Relaxed point defects in InSc3O10Ba6Se4Cu4 (Amm2)

Each is one defect in a periodic cell, named by the atoms that it adds and removes. Nearby atoms may have rearranged, and its site needn't be the most stable one. Unless it was free, the lattice is the bulk crystal's, which may come from another functional.

In in place of one Se atom (Ba24Cu16In5O40Sc12Se15, charge -2, atomic moments summing to 0.6 μB), loosely relaxed in r2SCAN:
112
Lattice="11.845 0 0 0 11.8451 0 5.9225 -2.9613 13.954" pbc="T T T"
Ba 2.889 -0.005 0.071
Ba 8.957 -0.004 0.072
O 11.844 -0.006 0.071
Ba 11.846 2.879 0.055
Ba 11.847 8.966 0.077
Sc 2.993 2.983 1.95
Sc 8.852 2.986 1.948
In 5.922 0.007 2.029
In 5.92 5.912 2.029
In 11.846 5.922 2.01
Sc 2.986 8.859 1.969
Sc 8.858 8.858 1.969
O 1.557 1.557 2.147
O 10.29 1.561 2.146
O 1.522 4.439 2.236
O 10.325 4.439 2.242
O 1.556 10.292 2.159
O 10.287 10.29 2.162
O 4.427 1.51 2.276
O 7.421 1.511 2.276
O 4.429 4.427 2.322
O 7.416 4.429 2.321
O 1.518 7.405 2.26
O 4.434 7.413 2.3
O 7.409 7.411 2.3
O 10.328 7.405 2.253
O 4.431 10.335 2.262
O 7.414 10.335 2.257
In 11.845 0.003 2.359
Ba 11.849 3.008 3.949
Ba 2.98 0.006 4.016
Ba 8.861 0.004 4.014
Ba 5.92 2.957 4.011
Ba 2.961 5.915 4.006
Ba 8.882 5.92 4.004
Ba 11.844 8.844 3.964
Ba 5.927 8.885 4.006
In 11.847 0.004 5.495
Se 5.925 -0.012 5.561
Se 3.007 2.999 5.623
Se 8.829 3.006 5.628
Se 5.924 5.932 5.564
Se 11.836 5.927 5.63
Se 2.997 8.847 5.594
Se 8.845 8.845 5.592
Cu 13.139 1.745 6.886
Cu 10.575 1.769 6.854
Cu 10.54 10.116 6.893
Cu 13.115 10.094 6.869
Cu 4.437 -1.46 7.003
Cu 7.395 -1.466 6.995
Cu 4.455 1.426 7.008
Cu 7.403 1.418 7.011
Cu 10.355 4.442 7.022
Cu 13.322 4.447 6.997
Cu 4.476 4.49 7.003
Cu 7.369 4.518 6.991
Cu 4.453 7.373 6.973
Cu 7.387 7.377 6.995
Cu 10.346 7.421 7.016
Cu 13.33 7.42 7.022
Se 8.896 -0.032 8.356
Se 14.802 -0.017 8.363
Se 5.933 2.955 8.374
Se 8.874 5.934 8.419
Se 14.818 5.93 8.405
Se 5.918 8.879 8.374
Se 11.85 3.093 8.561
Se 11.841 8.754 8.565
Ba 11.846 -0.007 9.857
Ba 8.873 2.945 9.949
Ba 5.924 -0.017 9.995
Ba 14.823 2.948 9.951
Ba 5.922 5.932 10.019
Ba 11.845 5.926 10.027
Ba 8.863 8.887 10.012
Ba 14.826 8.889 10.011
O 10.374 -1.467 11.642
O 13.319 -1.465 11.643
O 10.371 1.471 11.634
O 13.325 1.471 11.636
O 7.402 -1.485 11.746
O 16.291 -1.484 11.744
O 7.416 1.478 11.666
O 16.279 1.481 11.666
O 7.415 4.432 11.655
O 10.353 4.432 11.704
O 13.34 4.434 11.703
O 16.28 4.434 11.661
O 7.397 7.398 11.742
O 10.356 7.389 11.711
O 13.335 7.39 11.712
O 16.293 7.4 11.739
Sc 8.897 -0.002 11.942
Sc 14.799 -0.001 11.942
Sc 11.848 2.948 11.924
Sc 5.925 2.956 11.948
Sc 11.846 8.886 11.942
Sc 8.881 5.913 11.976
Sc 14.81 5.916 11.975
Sc 5.923 8.881 12.072
O 11.845 -2.934 13.896
Ba 11.848 -0.019 13.858
O 8.965 0.056 13.921
O 14.731 0.059 13.92
O 11.845 2.924 13.889
O 5.927 2.966 13.888
Ba 8.878 2.96 13.898
Ba 14.817 2.962 13.9
O 8.924 5.859 13.946
Ba 11.846 5.932 13.911
O 14.767 5.863 13.945

In in place of one Ba atom (Ba23Cu16In5O40Sc12Se16, charge +1), relaxed in r2SCAN:
112
Lattice="11.845 0 0 0 11.8451 0 5.9225 -2.9613 13.954" pbc="T T T"
O 2.957 2.919 0.018
O 2.968 8.919 0.002
Sc 2.961 2.989 2.005
Sc 8.885 2.972 1.975
In 5.928 5.922 2.043
In 11.84 5.924 2.041
Sc 2.966 8.855 1.99
Sc 8.889 8.875 1.976
In 5.942 -0.002 2.066
In 11.826 0.002 2.064
O 7.413 1.516 2.266
O 10.354 1.518 2.265
O 1.493 4.393 2.263
O 4.427 4.392 2.267
O 7.427 4.419 2.27
O 10.338 4.424 2.263
O 7.432 7.424 2.264
O 10.344 7.427 2.275
O 1.498 7.454 2.26
O 4.431 7.453 2.26
O 7.417 10.331 2.265
O 10.355 10.333 2.273
O 1.582 1.408 2.422
O 4.337 1.405 2.415
O 1.586 10.437 2.4
O 4.339 10.436 2.415
In 2.958 -0.003 3.402
Ba 8.882 0.004 4.02
Ba 5.931 2.958 4.031
Ba 11.833 2.969 4.027
Ba 2.959 5.926 4.024
Ba 8.884 5.924 4.008
Ba 5.936 8.881 4.024
Ba 11.844 8.884 4.028
Se 5.804 -0.007 5.493
Se 11.967 0.011 5.485
Se 2.952 2.868 5.489
Se 2.971 8.986 5.484
Se 8.883 2.93 5.627
Se 5.892 5.923 5.614
Se 11.873 5.925 5.617
Se 8.885 8.923 5.622
Cu 4.417 -1.481 6.995
Cu 13.353 -1.475 6.97
Cu 7.289 -1.4 6.955
Cu 10.499 -1.382 6.962
Cu 7.271 1.384 6.972
Cu 10.488 1.397 6.952
Cu 4.408 1.472 6.978
Cu 13.348 1.481 6.987
Cu 4.349 4.323 6.969
Cu 13.392 4.336 6.964
Cu 7.413 4.456 6.971
Cu 10.351 4.451 6.99
Cu 7.419 7.394 6.979
Cu 10.339 7.391 6.97
Cu 4.37 7.51 6.951
Cu 13.429 7.526 6.971
Se 8.888 0.001 8.292
Se 14.809 5.924 8.301
Se 11.852 8.881 8.343
Se 14.804 -0.004 8.388
Se 5.921 2.955 8.355
Se 11.847 2.957 8.365
Se 8.882 5.919 8.388
Se 5.923 8.882 8.355
Ba 8.881 2.952 9.938
Ba 5.918 5.916 9.938
Ba 11.85 5.922 9.938
Ba 8.887 8.888 9.914
Ba 5.921 0.001 9.965
Ba 11.845 -0.001 9.964
Ba 14.807 2.956 9.971
Ba 14.805 8.884 9.978
O 7.413 -1.485 11.673
O 10.354 -1.484 11.679
O 13.321 -1.481 11.702
O 16.288 -1.481 11.701
O 7.411 1.472 11.692
O 10.354 1.472 11.69
O 13.323 1.472 11.694
O 16.288 1.472 11.694
O 7.41 4.444 11.679
O 10.36 4.444 11.679
O 13.324 4.449 11.683
O 16.289 4.448 11.682
O 7.41 7.403 11.673
O 10.358 7.403 11.667
O 13.324 7.396 11.695
O 16.29 7.396 11.689
Sc 5.924 2.96 11.945
Sc 11.842 2.96 11.947
Sc 8.885 5.917 11.949
Sc 8.881 -0.004 11.975
Sc 14.804 -0.003 11.956
Sc 14.807 5.919 11.96
Sc 5.921 8.879 11.963
Sc 11.843 8.878 11.964
Ba 8.882 8.878 13.774
Ba 11.872 0.022 13.9
O 14.804 0.003 13.942
Ba 17.739 0.021 13.899
O 5.934 2.967 13.9
Ba 8.886 2.96 13.897
O 11.834 2.963 13.901
Ba 5.9 5.898 13.89
Ba 11.874 5.894 13.89
O 14.813 5.919 13.942
O 5.968 8.884 13.924
O 11.797 8.878 13.925
Ba 14.808 8.883 13.938
Ba 14.805 2.961 13.951

In in place of one Ba atom (Ba23Cu16In5O40Sc12Se16, charge -1), loosely relaxed in r2SCAN:
112
Lattice="11.845 0 0 0 11.8451 0 5.9225 -2.9613 13.954" pbc="T T T"
Ba 2.959 0.005 0.003
In 5.924 0 2.036
In 11.843 -0.001 2.036
Sc 2.963 2.959 1.961
Sc 8.886 2.961 1.983
Sc 2.963 8.885 1.968
Sc 8.886 8.883 1.983
O 1.494 1.511 2.125
O 4.426 1.508 2.138
In 5.922 5.922 2.061
In 11.846 5.921 2.061
O 1.508 10.349 2.17
O 4.411 10.353 2.178
O 7.426 1.506 2.282
O 10.342 1.505 2.286
O 1.507 4.417 2.284
O 4.419 4.416 2.288
O 7.426 4.413 2.282
O 10.345 4.411 2.283
O 1.503 7.435 2.283
O 4.421 7.436 2.29
O 7.425 7.431 2.284
O 10.343 7.429 2.281
O 7.424 10.336 2.278
O 10.343 10.336 2.285
In 2.965 -0.022 3.736
Ba 8.878 -0.004 4.001
Ba 5.883 2.916 4.013
Ba 11.894 2.918 4.013
Ba 2.955 5.921 4.005
Ba 8.886 5.921 4.008
Ba 5.888 8.933 4.018
Ba 11.882 8.923 4.015
Se 5.955 0.001 5.608
Se 11.802 -0.001 5.612
Se 2.967 3.002 5.6
Se 8.878 2.974 5.565
Se 5.937 5.927 5.577
Se 11.828 5.923 5.57
Se 2.963 8.859 5.615
Se 8.877 8.869 5.57
Cu 4.366 -1.395 6.946
Cu 13.425 -1.37 6.903
Cu 4.348 1.398 6.898
Cu 13.413 1.404 6.914
Cu 7.446 -1.454 6.978
Cu 10.306 -1.47 6.991
Cu 7.452 1.457 6.983
Cu 10.311 1.467 6.973
Cu 7.388 4.425 6.985
Cu 10.369 4.419 6.983
Cu 4.421 4.491 6.994
Cu 13.345 4.496 6.972
Cu 4.426 7.37 6.979
Cu 7.402 7.419 7.003
Cu 10.37 7.428 6.988
Cu 13.339 7.356 6.982
Se 8.882 -0.002 8.438
Se 14.81 0.012 8.446
Se 5.915 2.947 8.356
Se 11.858 2.951 8.35
Se 8.887 5.92 8.364
Se 14.805 5.928 8.437
Se 5.923 8.889 8.363
Se 11.859 8.892 8.353
Ba 14.805 8.884 9.945
Ba 5.917 -0.001 9.963
Ba 11.848 -0.005 9.965
Ba 8.883 2.97 9.952
Ba 14.809 2.957 9.951
Ba 5.932 5.916 9.962
Ba 11.835 5.921 9.961
Ba 8.887 8.872 9.969
O 7.404 -1.48 11.688
O 10.363 -1.481 11.688
O 13.334 -1.482 11.671
O 16.279 -1.482 11.671
O 7.406 1.483 11.668
O 10.363 1.483 11.664
O 13.333 1.48 11.685
O 16.281 1.48 11.684
O 7.407 4.438 11.673
O 10.362 4.438 11.671
O 13.33 4.438 11.679
O 16.284 4.437 11.682
O 7.406 7.392 11.682
O 10.364 7.392 11.681
O 13.333 7.393 11.666
O 16.28 7.393 11.66
Sc 8.886 0.004 11.946
Sc 5.916 8.877 11.944
Sc 11.85 8.878 11.943
Sc 14.806 -0.004 11.956
Sc 5.923 2.956 11.959
Sc 11.845 2.957 11.96
Sc 8.884 5.914 11.959
Sc 14.807 5.918 11.953
Ba 5.935 -0.016 13.937
Ba 11.838 -0.01 13.937
O 14.809 -0.007 13.946
O 8.887 0.063 13.927
O 5.926 2.96 13.915
Ba 8.886 2.954 13.926
O 11.84 2.962 13.915
Ba 14.804 2.957 13.932
Ba 5.927 5.929 13.938
O 8.888 5.873 13.937
Ba 11.843 5.927 13.937
O 14.808 5.923 13.944
O 11.9 8.871 13.889
Ba 14.808 8.88 13.921
O 17.707 8.868 13.889

In in place of one Cu atom (Ba24Cu15In5O40Sc12Se16, charge +2), loosely relaxed in r2SCAN:
112
Lattice="11.845 0 0 0 11.8451 0 5.9225 -2.9613 13.954" pbc="T T T"
O 2.952 2.958 0.011
Ba 5.918 2.954 0.017
O 8.881 2.968 0.004
Ba 8.885 5.932 0.029
O 2.973 8.876 0
Ba 5.928 8.879 0.011
O 8.895 8.9 0.013
In 11.846 0.005 2.049
Sc 2.957 2.958 1.985
Sc 8.885 2.964 1.981
Sc 2.966 8.883 1.974
Sc 8.893 8.894 1.99
In 5.923 -0.001 2.059
In 5.919 5.919 2.067
In 11.849 5.924 2.058
O 1.504 1.505 2.336
O 4.417 1.505 2.302
O 7.427 1.509 2.281
O 10.34 1.509 2.303
O 1.506 4.416 2.311
O 4.413 4.409 2.314
O 7.429 4.418 2.287
O 10.338 4.423 2.286
O 1.51 7.43 2.283
O 4.42 7.428 2.283
O 7.432 7.429 2.273
O 10.344 7.428 2.283
O 1.508 10.342 2.288
O 4.421 10.336 2.29
O 7.431 10.343 2.29
O 10.348 10.349 2.322
Ba 2.989 -0.031 3.955
Ba 8.862 0.002 3.988
Ba 5.948 2.961 3.985
Ba 11.815 2.99 3.959
Ba 2.964 5.95 3.982
Ba 8.876 5.934 3.991
Ba 5.934 8.874 3.991
Ba 11.85 8.864 3.981
Se 5.93 -0.015 5.59
Se 11.787 -0.049 5.62
Se 3.011 3.015 5.606
Se 8.873 2.979 5.578
Se 5.926 5.921 5.591
Se 11.83 5.932 5.583
Se 2.978 8.881 5.582
Se 8.891 8.884 5.577
Cu 10.247 4.555 6.942
Cu 4.672 1.54 6.971
Cu 7.4 1.493 6.998
Cu 10.128 1.457 6.986
In 13.326 1.482 7.023
Cu 7.411 4.472 6.989
Cu 13.394 4.692 6.957
Cu 4.474 7.413 6.985
Cu 7.412 7.412 7.002
Cu 10.322 7.398 6.987
Cu 13.332 7.411 6.992
Cu 13.268 10.137 6.969
Cu 4.545 10.257 6.96
Cu 7.401 10.311 6.986
Cu 4.519 4.528 7.071
Cu 10.281 10.268 7.081
Se 14.872 -0.068 8.386
Se 8.856 -0.023 8.412
Se 5.943 2.988 8.424
Se 11.778 3.033 8.378
Se 8.874 5.93 8.416
Se 14.83 5.95 8.421
Se 5.931 8.872 8.416
Se 11.824 8.857 8.424
Ba 5.94 0.001 10.017
Ba 8.865 2.955 10.022
Ba 5.93 5.929 10.019
Ba 11.849 5.936 10.025
Ba 8.873 8.874 10.017
Ba 14.8 8.864 10.022
Ba 11.81 -0.032 10.057
Ba 14.833 2.991 10.062
O 7.401 -1.478 11.705
O 10.354 -1.485 11.713
O 13.323 -1.48 11.696
O 16.276 -1.472 11.682
O 7.403 1.473 11.705
O 10.359 1.471 11.694
O 13.324 1.474 11.659
O 16.282 1.475 11.69
O 7.406 4.438 11.707
O 10.367 4.432 11.684
O 13.328 4.44 11.706
O 16.286 4.447 11.714
O 7.405 7.398 11.721
O 10.362 7.396 11.702
O 13.328 7.398 11.707
O 16.281 7.4 11.702
Sc 8.877 -0.004 11.988
Sc 14.799 0.002 11.984
Sc 5.922 2.958 11.989
Sc 11.844 2.952 11.994
Sc 8.889 5.912 11.977
Sc 14.805 5.924 11.992
Sc 5.913 8.884 11.979
Sc 11.842 8.875 11.989
O 5.911 -2.946 13.925
Ba 5.918 0.001 13.932
O 5.927 2.948 13.931
O 11.842 2.938 13.936
Ba 5.928 5.92 13.942
Ba 8.883 8.872 13.924
O 11.843 8.881 13.932
Ba 14.802 8.883 13.95
Ba 8.882 2.96 13.95

In in place of one Cu atom (Ba24Cu15In5O40Sc12Se16, charge +1, atomic moments summing to 0.7 μB), relaxed in r2SCAN:
112
Lattice="11.845 0 0 0 11.8451 0 5.9225 -2.9613 13.954" pbc="T T T"
O 2.966 2.956 0.018
Ba 5.929 2.966 0.007
Ba 8.883 5.921 0.007
O 2.961 8.902 0.002
O 8.877 8.868 0.005
Sc 2.97 2.969 1.998
Sc 8.894 2.96 1.975
Sc 2.96 8.893 1.977
Sc 8.882 8.881 1.983
In 5.917 0.005 2.059
In 11.843 -0.004 2.073
In 5.927 5.927 2.052
In 11.849 5.916 2.058
O 1.508 1.508 2.326
O 4.421 1.514 2.315
O 7.43 1.509 2.261
O 10.341 1.503 2.299
O 1.511 4.419 2.31
O 4.426 4.426 2.281
O 7.44 4.42 2.269
O 10.35 4.407 2.297
O 1.507 7.428 2.26
O 4.421 7.439 2.267
O 7.428 7.426 2.286
O 10.337 7.416 2.276
O 1.503 10.339 2.306
O 7.418 10.338 2.271
O 10.333 10.334 2.275
O 4.408 10.351 2.295
Ba 2.971 -0.009 3.987
Ba 8.846 -0.007 3.984
Ba 5.964 2.974 3.989
Ba 11.836 2.971 3.987
Ba 8.884 5.919 3.997
Ba 2.974 5.962 3.987
Ba 11.837 8.845 3.985
Ba 5.921 8.883 3.994
Se 11.687 -0.154 5.543
Se 5.923 -0.006 5.595
Se 8.885 2.967 5.592
Se 3.112 3.11 5.56
Se 5.948 5.945 5.581
Se 11.837 5.917 5.605
Se 2.964 8.89 5.594
Se 8.86 8.86 5.565
Cu 4.557 1.498 6.987
Cu 7.397 1.49 6.997
Cu 10.239 1.473 6.991
In 13.322 1.475 6.982
Cu 7.407 4.461 6.992
Cu 10.252 4.537 6.995
Cu 13.359 4.559 6.984
Cu 4.458 7.415 6.986
Cu 7.41 7.41 6.993
Cu 10.328 7.4 6.988
Cu 13.331 7.408 6.993
Cu 4.538 10.262 6.982
Cu 7.4 10.329 6.982
Cu 13.296 10.256 6.987
Cu 4.544 4.557 7.056
Cu 10.244 10.253 7.05
Se 8.871 -0.004 8.4
Se 5.93 2.969 8.409
Se 8.857 5.944 8.424
Se 14.813 5.936 8.41
Se 5.944 8.861 8.416
Se 11.835 8.878 8.401
Se 14.932 -0.123 8.457
Se 11.724 3.083 8.461
Ba 5.958 -0.01 10.018
Ba 11.825 -0.019 10.037
Ba 8.852 2.964 10.022
Ba 14.826 2.977 10.034
Ba 5.921 5.923 10.016
Ba 11.838 5.956 10.018
Ba 8.88 8.886 10.011
Ba 14.811 8.852 10.022
O 7.413 -1.481 11.721
O 10.364 -1.473 11.702
O 13.33 -1.481 11.696
O 16.29 -1.485 11.71
O 7.407 1.474 11.722
O 10.36 1.478 11.696
O 13.33 1.475 11.671
O 16.289 1.471 11.683
O 7.398 4.444 11.719
O 10.356 4.447 11.712
O 13.325 4.445 11.686
O 16.279 4.436 11.707
O 7.404 7.401 11.708
O 10.357 7.408 11.706
O 13.326 7.4 11.726
O 16.285 7.392 11.722
Sc 8.887 0.001 11.993
Sc 14.812 -0.006 11.971
Sc 5.918 2.953 11.987
Sc 11.842 2.963 11.971
Sc 8.88 5.924 11.979
Sc 14.8 5.915 11.985
Sc 5.922 8.879 11.991
Sc 11.843 8.886 11.989
O 5.933 -2.955 13.939
O 11.828 -2.949 13.932
Ba 5.928 -0.009 13.941
O 5.912 2.941 13.93
Ba 8.887 2.968 13.949
O 11.857 2.956 13.918
Ba 8.88 8.884 13.94
O 14.819 0.007 13.951
Ba 5.92 5.92 13.95
Ba 11.843 5.922 13.952
Ba 14.808 8.877 13.952

In in place of one Sc atom (Ba24Cu16In5O40Sc11Se16, charge -2), loosely relaxed in r2SCAN:
112
Lattice="11.845 0 0 0 11.8451 0 5.9225 -2.9613 13.954" pbc="T T T"
O 2.961 2.949 0.004
Ba 2.957 5.901 0.047
O 0.131 6.078 -0.001
O 5.775 6.081 0
O 2.963 8.896 0.031
Ba 5.938 8.889 0.042
Ba 11.828 8.884 0.043
O 0.16 11.694 0.007
O 5.756 11.69 0.007
Ba 2.962 0.02 0.078
Sc 8.883 2.965 1.907
Sc 2.961 2.959 1.987
Sc 2.96 8.891 2.031
Sc 8.883 8.877 1.966
In 5.908 -0.01 2.079
In 11.856 -0.01 2.08
In 5.913 5.934 2.064
In 11.846 5.933 2.063
O 7.418 1.503 2.214
O 10.347 1.502 2.218
O 7.422 4.432 2.241
O 10.34 4.43 2.248
O 1.517 1.497 2.319
O 4.402 1.496 2.321
O 1.509 4.43 2.283
O 4.406 4.431 2.289
O 1.504 7.436 2.335
O 4.411 7.437 2.342
O 7.42 7.435 2.319
O 10.34 7.433 2.321
O 7.417 10.318 2.28
O 10.348 10.318 2.28
O 1.512 10.334 2.368
O 4.407 10.333 2.372
Ba 8.88 0.001 3.942
Ba 5.934 2.976 3.951
Ba 11.832 2.975 3.954
Ba 2.955 5.924 4.017
Ba 8.88 5.92 3.983
Ba 5.935 8.871 4.025
Ba 11.829 8.87 4.021
Ba 2.957 0.002 4.094
Se 5.985 0.023 5.493
Se 11.773 0.021 5.499
Se 2.962 3.02 5.49
Se 2.96 8.834 5.532
Se 8.882 2.947 5.571
Se 5.917 5.909 5.602
Se 11.832 5.912 5.603
Se 8.881 8.9 5.602
Cu 4.543 1.612 6.885
Cu 13.221 1.607 6.888
Cu 4.547 10.27 6.91
Cu 13.207 10.289 6.89
Cu 10.382 -1.453 6.995
Cu 7.387 -1.409 6.979
Cu 7.4 1.458 6.99
Cu 10.375 1.479 6.984
Cu 4.415 4.393 6.994
Cu 7.421 4.429 6.972
Cu 10.343 4.403 6.99
Cu 13.349 4.416 6.972
Cu 4.42 7.423 6.993
Cu 7.418 7.393 6.982
Cu 10.353 7.419 6.987
Cu 13.35 7.411 6.988
Se 14.807 0.015 7.884
Se 8.896 0.004 8.389
Se 5.936 2.957 8.383
Se 11.848 2.964 8.383
Se 8.887 5.917 8.351
Se 14.81 5.915 8.376
Se 5.939 8.887 8.364
Se 11.856 8.885 8.377
Ba 5.819 -0.009 10.045
Ba 14.801 2.848 10.036
Ba 8.888 2.955 9.98
Ba 5.921 5.925 9.967
Ba 11.847 5.917 9.966
Ba 8.882 8.888 9.972
Ba 14.811 8.985 10.048
Ba 11.946 0.002 10.05
In 14.804 -0.005 11.624
O 7.435 4.474 11.615
O 10.331 4.475 11.609
O 16.285 4.452 11.648
O 7.435 7.367 11.602
O 10.334 7.368 11.603
O 7.42 -1.484 11.666
O 10.348 -1.482 11.664
O 7.418 1.478 11.673
O 10.345 1.48 11.674
O 13.324 4.452 11.656
O 13.323 7.383 11.669
O 16.29 7.382 11.672
O 16.421 -1.618 11.949
O 13.192 1.61 11.948
O 16.418 1.609 11.943
O 13.194 -1.617 11.965
Sc 8.882 -0.006 11.971
Sc 5.98 3.022 12.001
Sc 11.782 3.021 12.004
Sc 8.883 5.925 11.977
Sc 14.805 5.915 11.959
Sc 5.988 8.819 12.009
Sc 11.78 8.822 12.01
Ba 14.807 2.871 13.847
Ba 14.802 -2.875 13.863
Ba 11.93 -0.008 13.857
O 14.811 0.011 13.927
Ba 17.681 -0.007 13.854
O 14.808 5.896 13.945

In in place of one Sc atom (Ba24Cu16In5O40Sc11Se16, charge -1, atomic moments summing to 0.7 μB), loosely relaxed in r2SCAN:
112
Lattice="11.845 0 0 0 11.8451 0 5.9225 -2.9613 13.954" pbc="T T T"
Ba 2.959 0.015 0.04
Ba 2.959 5.908 0.026
O 2.963 8.891 0.013
Ba 5.933 8.885 0.021
Ba 11.833 8.885 0.022
Sc 8.883 2.965 1.933
Sc 2.96 2.962 1.98
Sc 2.959 8.887 2.007
Sc 8.882 8.881 1.97
In 5.913 -0.005 2.07
In 11.848 -0.004 2.071
In 5.917 5.929 2.064
In 11.842 5.928 2.063
O 7.421 1.504 2.239
O 10.341 1.503 2.246
O 1.512 1.501 2.296
O 4.406 1.5 2.296
O 1.508 4.426 2.279
O 4.408 4.427 2.282
O 7.422 4.424 2.259
O 10.339 4.424 2.265
O 1.503 7.433 2.308
O 4.412 7.433 2.313
O 7.421 7.435 2.301
O 10.34 7.434 2.302
O 1.507 10.336 2.324
O 4.409 10.336 2.328
O 7.42 10.329 2.275
O 10.342 10.329 2.277
Ba 2.956 0.005 4.048
Ba 8.878 -0.002 3.971
Ba 5.924 2.969 3.972
Ba 11.839 2.969 3.973
Ba 2.955 5.92 4.015
Ba 8.878 5.924 3.989
Ba 5.93 8.876 4.017
Ba 11.831 8.876 4.015
Se 5.948 0.012 5.534
Se 11.804 0.005 5.535
Se 2.956 2.983 5.534
Se 8.879 2.953 5.575
Se 5.913 5.914 5.601
Se 11.835 5.919 5.599
Se 2.956 8.863 5.557
Se 8.881 8.894 5.6
Cu 13.264 1.531 6.935
Cu 4.498 1.557 6.93
Cu 13.255 10.334 6.94
Cu 10.383 -1.466 6.994
Cu 7.389 -1.421 6.976
Cu 7.396 1.46 6.988
Cu 10.375 1.482 6.978
Cu 4.423 4.394 6.994
Cu 7.423 4.444 6.974
Cu 10.344 4.416 6.989
Cu 13.34 4.416 6.971
Cu 4.426 7.435 6.992
Cu 7.417 7.387 6.982
Cu 10.35 7.411 6.987
Cu 13.342 7.416 6.992
Cu 4.502 10.308 6.951
Se 14.813 0.006 8.12
Se 8.898 0.003 8.385
Se 5.938 2.959 8.38
Se 11.849 2.961 8.378
Se 8.888 5.921 8.369
Se 14.81 5.917 8.374
Se 5.941 8.887 8.369
Se 11.852 8.881 8.38
Ba 5.869 0.001 10.015
Ba 11.902 0 10.02
Ba 14.808 2.902 10.008
Ba 8.884 2.961 9.98
Ba 5.925 5.921 9.969
Ba 11.842 5.92 9.97
Ba 8.884 8.881 9.973
Ba 14.807 8.937 10.02
O 7.423 4.462 11.647
O 10.344 4.462 11.644
O 7.423 7.381 11.638
O 10.346 7.381 11.638
O 7.415 -1.48 11.669
O 10.353 -1.48 11.67
O 7.415 1.478 11.68
O 10.353 1.479 11.678
O 13.328 4.451 11.664
O 16.285 4.451 11.664
O 13.325 7.388 11.676
O 16.289 7.388 11.675
O 13.239 -1.571 11.841
O 16.378 -1.571 11.829
In 14.807 -0.001 11.768
O 13.238 1.569 11.827
O 16.376 1.568 11.823
Sc 8.883 -0.003 11.968
Sc 5.963 3.003 11.987
Sc 11.804 3.003 11.989
Sc 8.884 5.924 11.969
Sc 14.805 5.919 11.962
Sc 5.967 8.84 11.991
Sc 11.802 8.842 11.99
Ba 14.804 -2.908 13.885
Ba 11.895 -0.007 13.885
O 14.81 0.009 13.941
Ba 17.717 -0.007 13.884
Ba 14.805 2.909 13.88
O 5.991 3.049 13.94
O 11.766 3.051 13.941
O 14.807 5.905 13.946
O 6.013 8.8 13.943
O 11.748 8.796 13.943
O 8.884 -0.007 13.951
